Relaxed surfaces of InAsO4 (Cmcm)

Miller indices refer to the conventional cell with roughly a = 5.5 Å, b = 8.2 Å, c = 6.8 Å. A slab's termination, or an adsorbate's site, needn't be the most stable one. Unless it was free, the lattice is the bulk crystal's, which may come from another functional.

A (001) slab (8 As, 8 In and 32 O atoms), relaxed in r2SCAN+rVV10:
48
Lattice="4.912 0 0 -1.438 9.1892 0 0 0 28.008" pbc="T T F"
O 1.636 8.294 7.326
O 0.036 2.4 7.366
In 4.641 0.381 7.614
O 2.862 3.769 8.708
O 0.923 5.926 8.669
As 0.991 7.578 8.762
O -0.59 8.301 8.82
As 4.251 2.892 8.903
O 3.882 1.257 9.377
O 0.294 3.454 10.129
O 1.719 7.941 10.215
In 1.833 4.796 10.298
O 3.526 5.88 10.807
In 3.365 9.092 10.795
O 1.609 1.054 10.924
O 2.408 3.353 12.154
O 0.882 5.664 12.214
As 2.323 1.651 12.301
As -0.729 6.232 12.303
O 3.926 1.029 12.392
O -0.779 7.945 12.424
O 3.486 5.693 13.711
O 1.665 1.241 13.779
In 1.76 4.523 13.868
In 4.889 0.072 14.14
O 0.072 3.353 14.229
O 1.725 8.091 14.297
O 2.723 3.565 15.616
O 1.078 5.838 15.584
As 4.326 2.944 15.707
As 1.028 7.552 15.705
O -0.582 8.12 15.794
O 4.241 1.242 15.854
O 0.128 3.541 17.084
In 1.846 4.692 17.213
O 1.685 7.903 17.201
In 3.378 8.988 17.71
O 3.492 5.842 17.793
O 1.443 1.141 17.879
O 2.767 3.338 18.631
As 2.398 1.703 19.105
O 0.889 5.483 19.188
As -0.692 6.206 19.246
O 3.787 0.825 19.3
O -0.624 7.858 19.339
In 2.008 4.214 20.394
O 1.701 2.194 20.642
O 3.575 5.489 20.682
